Relaxed point defects in C5H4O2N4 (P-1)

Each is one defect in a periodic cell, named by the atoms that it adds and removes. Nearby atoms may have rearranged, and its site needn't be the most stable one. Unless it was free, the lattice is the bulk crystal's, which may come from another functional.

C in place of one N atom (C41H32N31O16, charge -1), loosely relaxed in r2SCAN+rVV10:
120
Lattice="-5.779 7.8932 -0.0346 -2.1896 -2.4078 -10.9454 -8.8651 -7.5357 0.1986" pbc="T T T"
H -6.161 -0.859 -10.48
H -7.084 0.669 -10.52
H -8.547 -6.948 -10.419
H -13.342 -0.558 -10.397
O -7.537 -2.541 -10.19
H -5.34 0.697 -10.177
H -12.616 1.028 -10.053
C -6.266 0.131 -10.034
C -13.517 0.418 -9.943
O -15.052 -2.294 -9.829
N -9.813 0.103 -9.695
N -11.529 -7.645 -9.522
C -7.948 -3.539 -9.532
N -6.649 4.207 -9.512
C -2.834 -1.211 -9.385
C -9.961 -1.006 -9.361
O -6.019 3.151 -9.377
O -7.336 -4.603 -9.271
C -7.988 4.246 -9.055
C -9.35 -3.442 -9.006
C -3.044 -2.54 -8.99
C -10.173 -2.329 -8.953
C -6.531 -0.031 -8.594
C -13.814 0.254 -8.508
N -8.601 3.161 -8.539
N -10.015 -4.494 -8.445
N -4.202 -3.004 -8.431
N -11.347 -2.744 -8.349
H -5.02 -2.384 -8.211
H -7.778 1.694 -8.204
C -9.815 3.572 -8.171
H -9.273 -5.837 -8.107
H -12.14 -2.126 -8.111
C -11.212 -4.052 -8.049
N -7.278 0.833 -7.857
H -10.827 1.743 -7.935
N -8.788 -6.766 -7.751
H -12.317 -5.843 -7.808
N -6.05 -1.01 -7.824
N -13.36 -0.747 -7.746
H -6.028 -4.721 -7.504
C -10.811 2.735 -7.476
C -12.232 -4.859 -7.34
H -13.203 -4.365 -7.344
C -6.51 -0.753 -6.584
C -7.285 0.4 -6.564
C -8.822 -7.222 -6.468
O -2.766 -0.943 -6.458
C -13.842 -0.497 -6.513
O -10.089 -0.76 -6.365
H -10.518 2.611 -6.427
H -11.931 -5.016 -6.298
N -6.764 4.041 -6.188
N -8.244 -3.71 -5.999
O -5.406 -2.514 -5.651
O -12.785 -2.286 -5.576
N -6.196 -1.573 -5.477
C -7.962 1.049 -5.522
C -9.514 -6.599 -5.421
N -13.565 -1.332 -5.411
N -3.307 -0.666 -5.373
N -10.635 -0.492 -5.282
C -7.344 4.591 -5.341
C -8.866 -3.134 -5.2
O -4.091 0.28 -5.202
O -11.413 0.459 -5.101
N -8.544 1.594 -4.673
N -10.106 -6.09 -4.555
H -6.366 -4.688 -4.371
O -6.727 -1.299 -4.386
H -4.839 2.981 -4.445
C -3.013 -1.493 -4.264
O -14.115 -1.065 -4.324
C -8.028 5.241 -4.305
C -9.576 -2.48 -4.185
C -10.349 -1.329 -4.178
H -3.549 2.344 -3.412
H -10.843 2.582 -3.372
C -4.521 2.834 -3.407
C -6.045 -4.837 -3.334
N -3.495 -1.241 -3.03
N -8.061 4.8 -3.014
H -5.985 -3.851 -2.866
N -9.607 -2.917 -2.893
N -10.831 -1.075 -2.943
H -4.44 3.824 -2.948
C -5.534 2.03 -2.689
H -7.572 3.928 -2.666
C -7.044 -5.66 -2.625
H -4.594 0.078 -2.622
H -11.869 0.275 -2.61
H -9.099 -3.773 -2.546
N -5.396 0.71 -2.39
N -12.671 0.913 -2.372
C -3.041 -2.228 -2.253
N -6.733 2.472 -2.322
N -8.247 -5.234 -2.241
C -10.363 -2.055 -2.167
C -6.561 0.276 -1.827
C -13.828 0.464 -1.799
C -7.372 1.399 -1.803
C -8.867 -6.312 -1.722
C -6.811 -1.061 -1.477
O -9.323 2.532 -1.53
O -10.826 -5.203 -1.386
C -14.047 -0.864 -1.407
N -8.715 1.462 -1.377
N -10.206 -6.267 -1.265
N -7.029 -2.182 -1.254
N -5.352 5.566 -1.28
O -1.812 0.23 -0.97
O -9.217 0.434 -0.888
C -3.349 -2.397 -0.823
H -4.261 -2.992 -0.708
C -10.641 -2.22 -0.727
H -11.544 -2.823 -0.592
H -3.557 -1.434 -0.354
H -10.813 -1.247 -0.267
H -8.325 4.971 -0.335
H -9.814 -2.728 -0.225

C in place of one N atom (C41H32N31O16, charge +1), loosely relaxed in r2SCAN+rVV10:
120
Lattice="-5.779 7.8932 -0.0346 -2.1896 -2.4078 -10.9454 -8.8651 -7.5357 0.1986" pbc="T T T"
H -6.107 -0.743 -10.494
H -7.061 0.773 -10.498
H -8.548 -6.866 -10.414
O -7.776 -2.431 -10.382
H -13.37 -0.485 -10.433
H -5.33 0.807 -10.127
H -12.599 1.066 -10.057
C -6.25 0.224 -10.012
C -13.52 0.481 -9.951
O -15.062 -2.209 -9.853
C -8.073 -3.354 -9.556
N -9.815 0.213 -9.616
N -11.543 -7.577 -9.496
N -6.634 4.285 -9.528
C -2.842 -1.15 -9.376
O -5.983 3.243 -9.39
C -10.053 -0.879 -9.287
O -7.275 -4.219 -9.139
C -9.465 -3.357 -9.057
C -7.973 4.307 -9.058
C -3.043 -2.481 -8.985
C -10.32 -2.208 -8.943
N -10.116 -4.427 -8.588
C -6.532 0.024 -8.58
C -13.808 0.284 -8.52
N -8.562 3.223 -8.528
N -4.182 -2.954 -8.405
N -11.468 -2.658 -8.394
C -11.321 -4 -8.159
H -5.007 -2.346 -8.178
H -7.726 1.783 -8.154
H -9.278 -5.894 -8.105
H -12.276 -2.026 -8.129
C -9.776 3.626 -8.135
H -12.352 -5.814 -7.971
H -10.775 1.792 -7.855
N -6.092 -0.995 -7.835
N -13.346 -0.716 -7.764
N -7.247 0.9 -7.819
N -8.788 -6.754 -7.748
C -12.29 -4.845 -7.46
H -13.269 -4.375 -7.374
C -10.736 2.786 -7.399
H -5.95 -4.66 -7.348
C -6.537 -0.751 -6.587
C -8.822 -7.22 -6.468
O -2.734 -0.969 -6.455
C -13.83 -0.486 -6.527
C -7.27 0.433 -6.541
H -11.913 -5.058 -6.448
O -10.057 -0.764 -6.373
H -10.387 2.652 -6.367
N -6.719 4.005 -6.187
N -8.334 -3.732 -6.095
O -5.443 -2.533 -5.68
O -12.762 -2.289 -5.629
N -6.229 -1.594 -5.492
C -7.925 1.065 -5.474
C -9.53 -6.612 -5.421
N -13.545 -1.345 -5.437
N -3.297 -0.71 -5.378
C -8.902 -3.162 -5.253
N -10.604 -0.492 -5.288
C -7.318 4.547 -5.347
O -4.089 0.23 -5.206
O -11.387 0.453 -5.115
N -10.14 -6.1 -4.571
N -8.486 1.585 -4.595
H -6.384 -4.716 -4.362
O -6.765 -1.331 -4.4
O -14.098 -1.097 -4.352
H -4.897 2.964 -4.371
C -3.01 -1.549 -4.273
C -8.016 5.188 -4.315
C -9.568 -2.504 -4.21
C -10.312 -1.328 -4.183
H -3.552 2.288 -3.424
H -10.861 2.528 -3.38
C -4.529 2.765 -3.354
C -6.058 -4.881 -3.328
N -3.493 -1.296 -3.04
N -8.052 4.75 -3.022
H -5.99 -3.899 -2.853
N -9.606 -2.955 -2.927
N -10.777 -1.072 -2.944
H -4.462 3.737 -2.852
H -4.569 -0.048 -2.673
H -7.568 3.9 -2.66
C -7.061 -5.703 -2.624
H -9.115 -3.827 -2.585
H -11.876 0.244 -2.601
C -5.509 1.931 -2.649
N -5.377 0.594 -2.408
N -12.686 0.87 -2.364
C -3.032 -2.279 -2.262
N -8.268 -5.276 -2.243
C -10.338 -2.08 -2.184
N -6.704 2.38 -2.218
C -6.515 0.156 -1.819
C -13.84 0.418 -1.793
C -8.882 -6.352 -1.723
C -7.324 1.314 -1.722
C -6.805 -1.184 -1.526
O -9.33 2.374 -1.455
O -10.852 -5.251 -1.395
C -14.059 -0.91 -1.403
N -10.221 -6.305 -1.256
N -7.046 -2.291 -1.262
N -8.666 1.354 -1.258
N -5.369 5.52 -1.28
O -1.813 0.198 -0.931
C -3.323 -2.443 -0.827
C -10.643 -2.271 -0.755
H -4.255 -3.006 -0.705
H -11.558 -2.866 -0.658
O -9.078 0.328 -0.677
H -3.467 -1.468 -0.362
H -8.303 4.902 -0.357
H -10.821 -1.307 -0.279
H -9.837 -2.809 -0.249

C in place of one N atom (C41H32N31O16, charge +3), loosely relaxed in r2SCAN+rVV10:
120
Lattice="-5.779 7.8932 -0.0346 -2.1896 -2.4078 -10.9454 -8.8651 -7.5357 0.1986" pbc="T T T"
H -8.38 -7.185 -10.551
H -6.194 -0.736 -10.615
H -7.187 0.765 -10.59
H -13.182 -0.795 -10.438
H -5.437 0.829 -10.31
O -7.684 -2.573 -10.083
C -6.343 0.234 -10.142
H -12.452 0.782 -10.119
C -13.375 0.194 -10.022
O -15.013 -2.22 -9.771
N -8.173 -3.611 -9.609
N -9.792 0.061 -9.625
N -11.531 -7.575 -9.512
O -7.596 -4.7 -9.548
N -6.608 4.279 -9.456
C -2.83 -1.14 -9.368
C -10.007 -1.045 -9.328
O -5.977 3.232 -9.282
C -9.494 -3.535 -9.089
C -3.033 -2.475 -8.985
C -10.272 -2.375 -8.973
C -7.961 4.311 -9.041
C -6.532 0.068 -8.695
N -10.111 -4.595 -8.551
C -13.722 0.087 -8.599
N -8.582 3.211 -8.589
N -4.204 -2.967 -8.487
H -9.253 -6.09 -8.302
N -11.395 -2.794 -8.33
H -5.033 -2.354 -8.312
H -7.798 1.852 -8.285
C -9.815 3.598 -8.252
C -11.279 -4.13 -8.078
H -12.184 -2.148 -8.059
N -8.74 -6.922 -7.905
H -6.048 -4.919 -7.93
N -6.034 -0.888 -7.933
N -7.273 0.967 -7.934
H -10.594 1.681 -7.901
H -12.376 -5.905 -7.808
N -13.247 -0.841 -7.75
C -10.82 2.716 -7.635
C -12.269 -4.922 -7.337
H -13.229 -4.41 -7.275
O -7.751 -3.491 -6.899
C -6.45 -0.616 -6.659
C -7.239 0.576 -6.664
C -8.77 -7.266 -6.59
O -2.671 -0.844 -6.491
C -13.74 -0.518 -6.548
H -10.773 2.804 -6.541
H -11.901 -5.105 -6.318
N -6.631 4.167 -6.281
O -9.903 -0.881 -6.089
C -8.314 -3.342 -5.885
N -6.119 -1.434 -5.651
C -9.421 -6.518 -5.603
C -7.899 1.215 -5.603
O -12.623 -2.188 -5.464
N -13.446 -1.265 -5.374
N -3.207 -0.567 -5.404
C -7.228 4.682 -5.423
O -3.967 0.39 -5.212
N -10.501 -0.555 -5.061
O -11.236 0.419 -4.922
N -9.969 -5.846 -4.82
C -8.75 -3.325 -4.666
N -8.459 1.724 -4.718
O -6.565 -1.294 -4.519
H -4.806 3.175 -4.469
C -7.925 5.296 -4.374
C -2.927 -1.43 -4.307
O -14.026 -0.923 -4.331
H -6.385 -4.76 -4.149
C -10.292 -1.406 -3.891
C -9.475 -2.617 -3.804
H -3.475 2.492 -3.51
C -4.455 2.963 -3.449
C -6.099 -4.864 -3.094
N -3.421 -1.204 -3.083
H -10.895 2.563 -3.08
N -7.981 4.827 -3.101
H -4.399 3.926 -2.928
C -5.433 2.105 -2.768
H -7.491 3.957 -2.751
H -6.074 -3.863 -2.655
N -10.795 -1.094 -2.743
H -4.456 0.156 -2.749
N -9.582 -2.965 -2.471
N -5.272 0.778 -2.513
C -7.115 -5.68 -2.41
H -11.937 0.293 -2.419
N -6.65 2.516 -2.369
C -2.972 -2.22 -2.325
N -12.753 0.887 -2.186
H -9.087 -3.863 -2.118
N -8.331 -5.267 -2.031
C -6.423 0.304 -1.964
C -10.35 -2.094 -1.852
C -7.256 1.429 -1.886
C -13.917 0.413 -1.658
C -8.963 -6.358 -1.571
C -6.661 -1.031 -1.619
O -9.235 2.492 -1.527
N -1.455 1.211 -1.353
N -8.599 1.442 -1.424
O -10.958 -5.283 -1.333
N -6.883 -2.14 -1.337
C -14.14 -0.923 -1.303
N -5.432 5.5 -1.195
H -4.226 -3.047 -0.86
C -3.311 -2.441 -0.915
O -9.045 0.38 -0.945
O -1.911 0.173 -0.846
C -10.75 -2.149 -0.458
H -11.791 -2.512 -0.424
H -3.517 -1.49 -0.425
H -8.297 4.907 -0.431
H -10.771 -1.145 -0.025
H -10.124 -2.838 0.114

C in place of one N atom (C41H32N31O16, atomic moments summing to 0.8 μB), loosely relaxed in r2SCAN+rVV10:
120
Lattice="-5.779 7.8932 -0.0346 -2.1896 -2.4078 -10.9454 -8.8651 -7.5357 0.1986" pbc="T T T"
H -6.097 -0.732 -10.491
H -7.044 0.785 -10.492
H -8.551 -6.851 -10.406
H -13.375 -0.472 -10.43
O -7.694 -2.454 -10.298
H -5.31 0.811 -10.124
H -12.603 1.075 -10.05
C -6.233 0.234 -10.007
O -15.05 -2.218 -9.855
C -13.525 0.493 -9.945
N -9.86 0.205 -9.633
N -11.542 -7.587 -9.515
C -8.068 -3.373 -9.502
N -6.628 4.281 -9.526
C -2.834 -1.157 -9.385
O -5.984 3.233 -9.388
C -10.057 -0.894 -9.299
O -7.262 -4.263 -9.144
C -7.963 4.306 -9.052
C -9.446 -3.348 -9.005
C -3.029 -2.487 -8.985
C -10.29 -2.224 -8.923
C -6.516 0.034 -8.572
N -10.097 -4.429 -8.522
C -13.818 0.293 -8.513
N -8.553 3.22 -8.513
N -4.168 -2.958 -8.395
N -11.451 -2.675 -8.371
H -4.988 -2.348 -8.168
H -7.724 1.783 -8.151
H -9.288 -5.877 -8.087
C -11.302 -4.004 -8.118
H -12.256 -2.049 -8.123
C -9.761 3.624 -8.121
H -12.378 -5.805 -7.946
N -6.071 -0.983 -7.831
N -13.355 -0.708 -7.762
N -7.241 0.901 -7.818
H -10.771 1.793 -7.836
N -8.796 -6.748 -7.738
C -12.296 -4.845 -7.427
H -13.269 -4.36 -7.361
C -10.727 2.787 -7.382
H -5.94 -4.657 -7.338
C -6.528 -0.74 -6.584
C -8.831 -7.215 -6.455
O -2.728 -0.986 -6.462
C -13.84 -0.477 -6.524
C -7.27 0.433 -6.537
H -11.944 -5.059 -6.41
O -10.068 -0.769 -6.376
H -10.385 2.66 -6.348
N -6.708 4 -6.189
N -8.305 -3.736 -6.068
O -5.445 -2.531 -5.684
O -12.78 -2.285 -5.628
N -6.227 -1.588 -5.493
C -7.943 1.064 -5.482
C -9.539 -6.605 -5.41
N -13.556 -1.336 -5.436
N -3.288 -0.724 -5.383
N -10.614 -0.503 -5.29
C -7.308 4.54 -5.349
C -8.892 -3.164 -5.24
O -4.075 0.221 -5.215
O -11.392 0.446 -5.109
N -10.146 -6.099 -4.555
N -8.523 1.591 -4.62
H -6.374 -4.721 -4.366
O -6.762 -1.334 -4.4
H -4.863 2.974 -4.415
C -3.005 -1.563 -4.279
O -14.102 -1.085 -4.348
C -8.01 5.178 -4.318
C -9.575 -2.509 -4.207
C -10.327 -1.343 -4.191
H -3.553 2.279 -3.441
H -10.86 2.525 -3.375
C -4.523 2.773 -3.392
C -6.057 -4.885 -3.33
N -3.495 -1.311 -3.047
N -10.798 -1.091 -2.951
N -8.046 4.737 -3.026
H -5.989 -3.904 -2.852
N -9.612 -2.962 -2.921
H -4.433 3.738 -2.885
H -4.602 -0.022 -2.695
C -5.529 1.948 -2.696
H -7.558 3.878 -2.67
C -7.065 -5.708 -2.629
H -9.117 -3.831 -2.58
H -11.882 0.236 -2.609
N -5.405 0.616 -2.447
N -12.689 0.866 -2.372
C -3.031 -2.293 -2.272
N -6.718 2.395 -2.283
N -8.268 -5.281 -2.246
C -10.352 -2.091 -2.188
C -6.559 0.18 -1.867
C -13.846 0.418 -1.799
C -7.355 1.321 -1.784
C -8.888 -6.359 -1.725
C -6.818 -1.154 -1.52
O -9.319 2.435 -1.481
O -10.846 -5.245 -1.388
C -14.063 -0.908 -1.4
N -10.225 -6.307 -1.259
N -8.69 1.384 -1.313
N -5.364 5.522 -1.268
N -7.018 -2.263 -1.229
O -1.827 0.196 -0.944
C -3.327 -2.461 -0.837
C -10.649 -2.275 -0.754
O -9.144 0.365 -0.758
H -4.26 -3.021 -0.717
H -11.564 -2.866 -0.644
H -3.469 -1.486 -0.371
H -8.311 4.881 -0.364
H -10.819 -1.307 -0.282
H -9.839 -2.807 -0.249

C in place of one N atom (C41H32N31O16, charge +2, atomic moments summing to 2.1 μB), loosely relaxed in r2SCAN+rVV10:
120
Lattice="-5.779 7.8932 -0.0346 -2.1896 -2.4078 -10.9454 -8.8651 -7.5357 0.1986" pbc="T T T"
H -6.22 -0.739 -10.602
H -7.212 0.77 -10.599
H -8.438 -7.136 -10.514
H -13.242 -0.748 -10.436
H -5.468 0.826 -10.29
O -7.648 -2.571 -10.053
C -6.379 0.234 -10.137
H -12.495 0.824 -10.139
C -13.416 0.241 -10.012
O -14.947 -2.263 -9.737
O -7.599 -4.708 -9.553
N -8.161 -3.608 -9.6
N -9.764 0.08 -9.589
N -11.528 -7.591 -9.496
C -2.802 -1.163 -9.366
N -6.576 4.248 -9.44
C -9.982 -1.031 -9.312
O -5.972 3.18 -9.275
C -9.476 -3.519 -9.076
C -2.997 -2.501 -8.985
C -10.243 -2.363 -8.959
C -7.93 4.3 -9.036
C -6.582 0.073 -8.696
C -13.72 0.128 -8.577
N -8.561 3.199 -8.569
N -10.1 -4.578 -8.525
N -4.176 -2.993 -8.485
N -11.375 -2.775 -8.321
H -5.01 -2.397 -8.332
H -7.872 1.949 -8.305
H -9.256 -6.065 -8.245
C -9.795 3.576 -8.247
C -11.263 -4.107 -8.061
H -12.159 -2.125 -8.055
H -6.028 -4.945 -7.96
N -8.728 -6.896 -7.861
N -6.097 -0.886 -7.936
N -7.319 1.007 -7.943
H -10.587 1.659 -7.888
H -12.377 -5.875 -7.783
N -13.215 -0.799 -7.747
C -10.809 2.697 -7.634
C -12.26 -4.894 -7.313
H -13.218 -4.376 -7.262
O -7.699 -3.634 -6.928
C -6.502 -0.586 -6.664
C -7.283 0.63 -6.683
C -8.722 -7.253 -6.542
O -2.703 -0.848 -6.515
C -13.686 -0.495 -6.53
H -10.789 2.795 -6.541
H -11.903 -5.066 -6.291
N -6.618 4.151 -6.271
O -9.771 -0.893 -6.069
C -8.322 -3.438 -5.953
N -6.217 -1.34 -5.627
C -7.915 1.271 -5.606
C -9.358 -6.528 -5.533
O -12.569 -2.205 -5.509
N -13.379 -1.275 -5.38
N -3.224 -0.587 -5.416
C -7.212 4.685 -5.423
O -3.997 0.366 -5.219
N -10.422 -0.548 -5.06
O -11.156 0.441 -4.986
C -8.947 -3.285 -4.85
N -9.884 -5.869 -4.723
N -8.447 1.748 -4.686
O -6.515 -1.249 -4.458
H -4.755 3.139 -4.478
C -7.923 5.303 -4.384
C -2.932 -1.442 -4.328
O -13.937 -0.965 -4.316
H -6.404 -4.797 -4.2
C -9.573 -2.613 -3.858
C -10.277 -1.363 -3.901
H -3.452 2.445 -3.494
C -4.424 2.935 -3.453
C -6.144 -4.88 -3.137
N -3.433 -1.224 -3.094
H -10.932 2.565 -3.101
N -7.97 4.833 -3.105
H -4.343 3.897 -2.939
C -5.425 2.097 -2.764
H -7.473 3.968 -2.757
H -6.132 -3.878 -2.7
N -10.78 -1.055 -2.72
H -4.47 0.138 -2.733
N -9.694 -3.007 -2.565
N -5.277 0.771 -2.495
C -7.159 -5.704 -2.449
H -11.955 0.276 -2.425
N -6.632 2.521 -2.377
C -2.976 -2.226 -2.338
H -9.213 -3.899 -2.213
N -12.782 0.869 -2.213
N -8.372 -5.297 -2.077
C -10.397 -2.07 -1.894
C -6.437 0.317 -1.932
C -7.253 1.438 -1.874
C -13.943 0.397 -1.666
C -8.995 -6.389 -1.587
C -6.689 -1.019 -1.59
O -9.227 2.523 -1.542
N -8.592 1.472 -1.413
O -10.962 -5.285 -1.298
N -6.918 -2.131 -1.33
C -14.138 -0.938 -1.283
N -1.471 1.196 -1.334
N -5.401 5.488 -1.151
H -4.221 -3.063 -0.86
C -3.315 -2.452 -0.922
O -9.052 0.431 -0.905
O -1.936 0.176 -0.8
C -10.731 -2.162 -0.476
H -11.772 -2.505 -0.39
H -3.519 -1.5 -0.436
H -8.289 4.91 -0.441
H -10.087 -2.874 0.047
H -10.691 -1.171 -0.019
